Relaxed structures from a DFT study of these cases:
- the Ti-C pair (Ti on Ir's site and interstitial C) in Ir (Fm-3m); 108-site supercell
- Ti on Ir's site in Ir (Fm-3m); 108-site supercell
- interstitial C in Ir (Fm-3m); 108-site supercell

They can include metastable forms, forms that only their symmetry keeps from distorting, and reference structures, such as a clean host or a free molecule. Many lattices were held, and may come from another functional. Learned potentials proposed many of the starting structures, and made any amorphous part.

A supercell with Ti in place of Ir (107 Ir and 1 Ti atoms), relaxed in r2SCAN:
108
Lattice="0 -11.5579 0 -11.5579 0 0 0 0 -11.5579" pbc="T T T"
Ir 0 -11.548 -11.548
Ir -9.641 -9.632 -11.548
Ir -1.917 -9.632 -11.548
Ir 0 -7.715 -11.548
Ir -9.641 -11.548 -9.632
Ir -1.917 -11.548 -9.632
Ir -7.712 -9.632 -9.632
Ir -3.846 -9.632 -9.632
Ti 0 -9.632 -9.632
Ir -9.641 -7.715 -9.632
Ir -5.779 -7.706 -9.632
Ir -1.917 -7.715 -9.632
Ir -7.69 -5.764 -9.632
Ir -3.868 -5.764 -9.632
Ir 0 -5.786 -9.632
Ir -9.632 -3.853 -9.632
Ir -5.779 -3.853 -9.632
Ir -1.926 -3.853 -9.632
Ir -7.69 -1.941 -9.632
Ir -3.868 -1.941 -9.632
Ir 0 -1.92 -9.632
Ir -5.779 0.001 -9.632
Ir 0 -11.548 -7.715
Ir -9.641 -9.632 -7.715
Ir -5.779 -9.632 -7.706
Ir -1.917 -9.632 -7.715
Ir -7.708 -7.705 -7.705
Ir -3.85 -7.705 -7.705
Ir 0 -7.715 -7.715
Ir -9.631 -5.781 -7.705
Ir -5.779 -5.779 -7.701
Ir -1.926 -5.781 -7.705
Ir -7.705 -3.853 -7.701
Ir -3.853 -3.853 -7.701
Ir 0 -3.853 -7.706
Ir -9.631 -1.924 -7.705
Ir -5.779 -1.926 -7.701
Ir -1.926 -1.924 -7.705
Ir -7.708 0 -7.705
Ir -3.85 0 -7.705
Ir -7.69 -9.632 -5.764
Ir -3.868 -9.632 -5.764
Ir 0 -9.632 -5.786
Ir -9.631 -7.705 -5.781
Ir -5.779 -7.701 -5.779
Ir -1.926 -7.705 -5.781
Ir -7.707 -5.781 -5.781
Ir -3.851 -5.781 -5.781
Ir 0 -5.764 -5.764
Ir -9.628 -3.853 -5.779
Ir -5.779 -3.853 -5.778
Ir -1.93 -3.853 -5.779
Ir -7.707 -1.925 -5.781
Ir -3.851 -1.925 -5.781
Ir 0 -1.941 -5.764
Ir -9.631 0 -5.781
Ir -5.779 -0.004 -5.779
Ir -1.926 0 -5.781
Ir -9.632 -9.632 -3.853
Ir -5.779 -9.632 -3.853
Ir -1.926 -9.632 -3.853
Ir -7.705 -7.701 -3.853
Ir -3.853 -7.701 -3.853
Ir 0 -7.706 -3.853
Ir -9.628 -5.779 -3.853
Ir -5.779 -5.778 -3.853
Ir -1.93 -5.779 -3.853
Ir -7.705 -3.853 -3.853
Ir -3.853 -3.853 -3.853
Ir 0 -3.853 -3.853
Ir -9.628 -1.926 -3.853
Ir -5.779 -1.927 -3.853
Ir -1.93 -1.926 -3.853
Ir -7.705 -0.004 -3.853
Ir -3.853 -0.004 -3.853
Ir 0 0.001 -3.853
Ir -7.69 -9.632 -1.941
Ir -3.868 -9.632 -1.941
Ir 0 -9.632 -1.92
Ir -9.631 -7.705 -1.924
Ir -5.779 -7.701 -1.926
Ir -1.926 -7.705 -1.924
Ir -7.707 -5.781 -1.925
Ir -3.851 -5.781 -1.925
Ir 0 -5.764 -1.941
Ir -9.628 -3.853 -1.926
Ir -5.779 -3.853 -1.927
Ir -1.93 -3.853 -1.926
Ir -7.707 -1.925 -1.925
Ir -3.851 -1.925 -1.925
Ir 0 -1.941 -1.941
Ir -9.631 0 -1.924
Ir -5.779 -0.004 -1.926
Ir -1.926 0 -1.924
Ir -5.779 -9.632 0.001
Ir -7.708 -7.705 0
Ir -3.85 -7.705 0
Ir -9.631 -5.781 0
Ir -5.779 -5.779 -0.004
Ir -1.926 -5.781 0
Ir -7.705 -3.853 -0.004
Ir -3.853 -3.853 -0.004
Ir 0 -3.853 0.001
Ir -9.631 -1.924 0
Ir -5.779 -1.926 -0.004
Ir -1.926 -1.924 0
Ir -7.708 0 0
Ir -3.85 0 0

A supercell with Ti in place of Ir and interstitial C (1 C, 107 Ir and 1 Ti atoms), relaxed in r2SCAN:
109
Lattice="0 -11.5579 0 -11.5579 0 0 0 0 -11.5579" pbc="T T T"
Ir -5.779 -9.632 -11.555
Ir 0 -3.853 -11.555
Ti 0 -9.632 -9.759
Ir -9.629 -7.703 -9.655
Ir -1.929 -7.703 -9.655
Ir -9.629 -0.003 -9.655
Ir -1.929 -0.003 -9.655
Ir -7.703 -9.632 -9.647
Ir -3.855 -9.632 -9.647
Ir -5.779 -7.702 -9.639
Ir -7.683 -5.756 -9.634
Ir -3.875 -5.756 -9.634
Ir 0 -5.776 -9.647
Ir -9.628 -3.853 -9.639
Ir -5.779 -3.853 -9.63
Ir -1.93 -3.853 -9.639
Ir -7.683 -1.949 -9.634
Ir -3.875 -1.949 -9.634
Ir 0 -1.929 -9.647
Ir -5.779 -0.004 -9.639
Ir -9.537 -9.632 -7.719
Ir -5.779 -9.632 -7.712
Ir -2.021 -9.632 -7.719
Ir -7.702 -7.7 -7.709
Ir -3.855 -7.7 -7.709
Ir 0 -7.61 -7.719
Ir -9.626 -5.776 -7.709
Ir -5.779 -5.786 -7.703
Ir -1.932 -5.776 -7.709
Ir -7.712 -3.853 -7.703
Ir -3.846 -3.853 -7.703
Ir 0 -3.853 -7.712
Ir -9.626 -1.929 -7.709
Ir -5.779 -1.919 -7.703
Ir -1.932 -1.929 -7.709
Ir 0 -0.095 -7.719
Ir -7.702 -0.005 -7.709
Ir -3.855 -0.005 -7.709
C 0 -9.632 -7.624
Ir -7.683 -9.632 -5.759
Ir -3.875 -9.632 -5.759
Ir -9.608 -7.682 -5.756
Ir -5.779 -7.7 -5.779
Ir -1.95 -7.682 -5.756
Ir -7.701 -5.775 -5.782
Ir -3.857 -5.775 -5.782
Ir 0 -5.756 -5.759
Ir -9.626 -3.853 -5.779
Ir -5.779 -3.853 -5.783
Ir -1.932 -3.853 -5.779
Ir -7.701 -1.931 -5.782
Ir -3.857 -1.931 -5.782
Ir 0 -1.949 -5.759
Ir -9.608 -0.024 -5.756
Ir -5.779 -0.005 -5.779
Ir -1.95 -0.024 -5.756
Ir 0 -9.632 -5.646
Ir -5.779 -9.632 -3.851
Ir -5.779 -5.775 -3.853
Ir -7.701 -3.853 -3.853
Ir -3.857 -3.853 -3.853
Ir 0 -3.853 -3.851
Ir -5.779 -1.931 -3.853
Ir -9.621 -9.632 -3.835
Ir -1.937 -9.632 -3.835
Ir -7.7 -7.701 -3.85
Ir -3.858 -7.701 -3.85
Ir 0 -7.694 -3.835
Ir -9.628 -5.773 -3.85
Ir -1.93 -5.773 -3.85
Ir -9.628 -1.932 -3.85
Ir -1.93 -1.932 -3.85
Ir -7.7 -0.004 -3.85
Ir -3.858 -0.004 -3.85
Ir 0 -0.011 -3.835
Ir -7.684 -9.632 -1.945
Ir -3.874 -9.632 -1.945
Ir 0 -9.632 -1.917
Ir -9.624 -7.698 -1.921
Ir -5.779 -7.703 -1.926
Ir -1.934 -7.698 -1.921
Ir -7.706 -5.78 -1.925
Ir -3.852 -5.78 -1.925
Ir 0 -5.758 -1.945
Ir -9.629 -3.853 -1.926
Ir -5.779 -3.853 -1.93
Ir -1.928 -3.853 -1.926
Ir -7.706 -1.925 -1.925
Ir -3.852 -1.925 -1.925
Ir 0 -1.947 -1.945
Ir -9.624 -0.007 -1.921
Ir -5.779 -0.002 -1.926
Ir -1.934 -0.007 -1.921
Ir 0 -11.554 0
Ir -9.636 -9.632 0
Ir -1.922 -9.632 0
Ir -7.705 -7.704 -0.004
Ir -3.853 -7.704 -0.004
Ir 0 -7.71 0
Ir -9.631 -5.779 -0.004
Ir -5.779 -5.776 -0.007
Ir -1.927 -5.779 -0.004
Ir -7.703 -3.853 -0.007
Ir -3.855 -3.853 -0.007
Ir -9.631 -1.927 -0.004
Ir -5.779 -1.929 -0.007
Ir -1.927 -1.927 -0.004
Ir -7.705 -0.001 -0.004
Ir -3.853 -0.001 -0.004

A supercell with Ti in place of Ir and interstitial C (1 C, 107 Ir and 1 Ti atoms), relaxed in r2SCAN:
109
Lattice="0 -11.5579 0 -11.5579 0 0 0 0 -11.5579" pbc="T T T"
Ir -0.003 -11.553 -11.553
Ir -1.921 -9.635 -11.553
Ir -3.85 -7.706 -11.557
Ir -9.632 -1.924 -11.557
Ir -7.684 -9.659 -9.659
Ti -0.027 -9.659 -9.659
Ir -9.646 -7.719 -9.732
Ir -0.027 -5.758 -9.659
Ir -7.665 -5.739 -9.656
Ir -1.921 -11.553 -9.635
Ir -3.848 -9.639 -9.639
Ir -5.768 -7.708 -9.641
Ir -1.927 -7.716 -9.644
Ir -3.868 -5.758 -9.638
Ir -9.634 -3.842 -9.641
Ir -5.77 -3.844 -9.632
Ir -1.93 -3.848 -9.633
Ir -7.684 -1.942 -9.638
Ir -3.869 -1.942 -9.63
Ir -0.007 -1.921 -9.639
Ir -9.642 -0.001 -9.644
Ir -5.774 -0.004 -9.633
Ir -3.85 -11.557 -7.706
Ir -9.646 -9.732 -7.719
Ir -5.768 -9.641 -7.708
Ir -1.927 -9.644 -7.716
C -9.629 -7.703 -7.703
Ir -7.598 -7.705 -7.705
Ir -3.849 -7.705 -7.705
Ir -0.1 -7.719 -7.719
Ir -5.769 -5.771 -7.703
Ir -1.933 -5.776 -7.705
Ir -9.631 -5.672 -7.705
Ir -3.852 -3.855 -7.702
Ir -7.697 -3.843 -7.703
Ir -0.01 -3.842 -7.708
Ir -9.631 -1.923 -7.705
Ir -5.781 -1.925 -7.702
Ir -1.925 -1.924 -7.706
Ir -7.703 -0.007 -7.705
Ir -0.012 -0.001 -7.716
Ir -0.027 -9.659 -5.758
Ir -3.868 -9.638 -5.758
Ir -5.769 -7.703 -5.771
Ir -1.933 -7.705 -5.776
Ir -7.679 -5.753 -5.753
Ir -3.849 -5.775 -5.775
Ir -9.629 -3.843 -5.771
Ir -5.773 -3.846 -5.777
Ir -1.935 -3.848 -5.779
Ir -7.702 -1.923 -5.775
Ir -3.851 -1.924 -5.785
Ir -0.006 -1.942 -5.758
Ir -9.632 -0.007 -5.776
Ir -5.774 -0.008 -5.779
Ir -1.932 -0.006 -5.782
Ir -7.665 -9.656 -5.739
Ir -9.631 -7.705 -5.672
Ir -0.024 -5.739 -5.739
Ir -3.852 -7.702 -3.855
Ir -3.854 -3.851 -3.851
Ir -9.628 -1.925 -3.855
Ir -5.777 -1.927 -3.851
Ir -1.933 -1.927 -3.851
Ir -3.853 -0.007 -3.851
Ir -9.634 -9.641 -3.842
Ir -5.77 -9.632 -3.844
Ir -1.93 -9.633 -3.848
Ir -7.697 -7.703 -3.843
Ir -0.01 -7.708 -3.842
Ir -9.629 -5.771 -3.843
Ir -5.773 -5.777 -3.846
Ir -1.935 -5.779 -3.848
Ir -7.703 -3.846 -3.846
Ir 0 -3.844 -3.844
Ir -7.705 -0.008 -3.848
Ir -0.001 -0.004 -3.848
Ir -9.632 -11.557 -1.924
Ir -7.684 -9.638 -1.942
Ir -3.869 -9.63 -1.942
Ir -0.007 -9.639 -1.921
Ir -9.631 -7.705 -1.923
Ir -5.781 -7.702 -1.925
Ir -1.925 -7.706 -1.924
Ir -7.702 -5.775 -1.923
Ir -3.851 -5.785 -1.924
Ir -0.006 -5.758 -1.942
Ir -9.628 -3.855 -1.925
Ir -5.777 -3.851 -1.927
Ir -1.933 -3.851 -1.927
Ir -11.556 -1.942 -1.942
Ir -7.711 -1.924 -1.924
Ir -3.85 -1.924 -1.924
Ir -5.777 -0.007 -1.927
Ir -1.929 -0.003 -1.924
Ir -9.642 -9.644 -0.001
Ir -5.774 -9.633 -0.004
Ir -7.703 -7.705 -0.007
Ir -0.012 -7.716 -0.001
Ir -9.632 -5.776 -0.007
Ir -5.774 -5.779 -0.008
Ir -1.932 -5.782 -0.006
Ir -3.853 -3.851 -0.007
Ir -7.705 -3.848 -0.008
Ir -0.001 -3.848 -0.004
Ir -5.777 -1.927 -0.007
Ir -1.929 -1.924 -0.003
Ir -7.708 -0.006 -0.006
Ir -3.851 -0.003 -0.003

A supercell with Ti in place of Ir and interstitial C (1 C, 107 Ir and 1 Ti atoms), relaxed in r2SCAN:
109
Lattice="0 -11.5579 0 -11.5579 0 0 0 0 -11.5579" pbc="T T T"
Ir -0.005 -11.55 -11.556
Ir -0.005 -7.713 -11.556
Ir -1.918 -9.632 -11.549
Ir -7.712 -9.632 -9.74
Ir -9.67 -7.692 -9.653
Ir -5.753 -7.681 -9.658
Ir -9.67 -0.013 -9.653
Ir -5.753 -0.024 -9.658
Ir -1.914 -11.552 -9.637
Ir -3.836 -9.632 -9.642
Ti 0.001 -9.632 -9.645
Ir -1.914 -7.711 -9.637
Ir -7.686 -5.752 -9.64
Ir -3.863 -5.758 -9.632
Ir -0.006 -5.781 -9.633
Ir -9.64 -3.853 -9.638
Ir -5.772 -3.853 -9.638
Ir -1.924 -3.853 -9.629
Ir -7.686 -1.954 -9.64
Ir -3.863 -1.948 -9.632
Ir -0.006 -1.925 -9.633
Ir -0.009 -11.555 -7.716
Ir -9.754 -9.632 -7.708
C -7.704 -9.632 -7.706
Ir -5.67 -9.632 -7.706
Ir -1.918 -9.632 -7.716
Ir -3.839 -7.697 -7.706
Ir -0.009 -7.708 -7.716
Ir -7.71 -7.6 -7.708
Ir -9.641 -5.774 -7.706
Ir -5.772 -5.77 -7.701
Ir -1.927 -5.782 -7.706
Ir -11.556 -3.853 -7.708
Ir -7.706 -3.853 -7.702
Ir -3.855 -3.853 -7.701
Ir -9.641 -1.932 -7.706
Ir -5.772 -1.935 -7.701
Ir -1.927 -1.923 -7.706
Ir -7.71 -0.105 -7.708
Ir -3.839 -0.008 -7.706
Ir -3.859 -9.632 -5.754
Ir -0.011 -9.632 -5.777
Ir -9.655 -7.681 -5.757
Ir -5.754 -7.679 -5.755
Ir -1.926 -7.699 -5.776
Ir -7.709 -5.772 -5.772
Ir -3.846 -5.776 -5.78
Ir -0.006 -5.758 -5.764
Ir -9.636 -3.853 -5.773
Ir -5.774 -3.853 -5.771
Ir -1.932 -3.853 -5.782
Ir -7.709 -1.933 -5.772
Ir -3.846 -1.929 -5.78
Ir -0.006 -1.947 -5.764
Ir -9.655 -0.024 -5.757
Ir -5.754 -0.027 -5.755
Ir -1.926 -0.006 -5.776
Ir -7.693 -9.632 -5.663
Ir -1.925 -9.632 -3.853
Ir -1.93 -5.776 -3.851
Ir -7.704 -3.853 -3.855
Ir -3.853 -3.853 -3.851
Ir -0.002 -3.853 -3.851
Ir -1.93 -1.929 -3.851
Ir -9.642 -9.632 -3.843
Ir -5.763 -9.632 -3.838
Ir -7.705 -7.695 -3.843
Ir -3.847 -7.701 -3.846
Ir -0.006 -7.706 -3.848
Ir -9.63 -5.772 -3.847
Ir -5.779 -5.773 -3.847
Ir -9.63 -1.933 -3.847
Ir -5.779 -1.933 -3.847
Ir -7.705 -0.01 -3.843
Ir -3.847 -0.004 -3.846
Ir -0.006 0.001 -3.848
Ir -1.926 -11.556 -1.924
Ir -11.556 -9.632 -1.921
Ir -7.688 -9.632 -1.943
Ir -3.867 -9.632 -1.938
Ir -9.638 -7.698 -1.924
Ir -5.773 -7.696 -1.925
Ir -1.926 -7.707 -1.924
Ir -7.708 -5.783 -1.925
Ir -3.848 -5.779 -1.924
Ir -0.003 -5.76 -1.943
Ir -9.625 -3.853 -1.925
Ir -5.782 -3.853 -1.927
Ir -1.93 -3.853 -1.926
Ir -7.708 -1.922 -1.925
Ir -3.848 -1.927 -1.924
Ir -0.003 -1.945 -1.943
Ir -9.638 -0.007 -1.924
Ir -5.773 -0.01 -1.925
Ir -9.652 -9.632 -0.001
Ir -5.77 -9.632 -0.008
Ir -7.709 -7.697 -0.008
Ir -3.843 -7.703 -0.005
Ir -9.632 -5.777 -0.005
Ir -5.778 -5.774 -0.009
Ir -1.926 -5.779 -0.003
Ir -7.706 -3.853 -0.002
Ir -3.85 -3.853 -0.006
Ir -0.003 -3.853 0
Ir -9.632 -1.928 -0.005
Ir -5.778 -1.931 -0.009
Ir -1.926 -1.926 -0.003
Ir -7.709 -0.008 -0.008
Ir -3.843 -0.002 -0.005
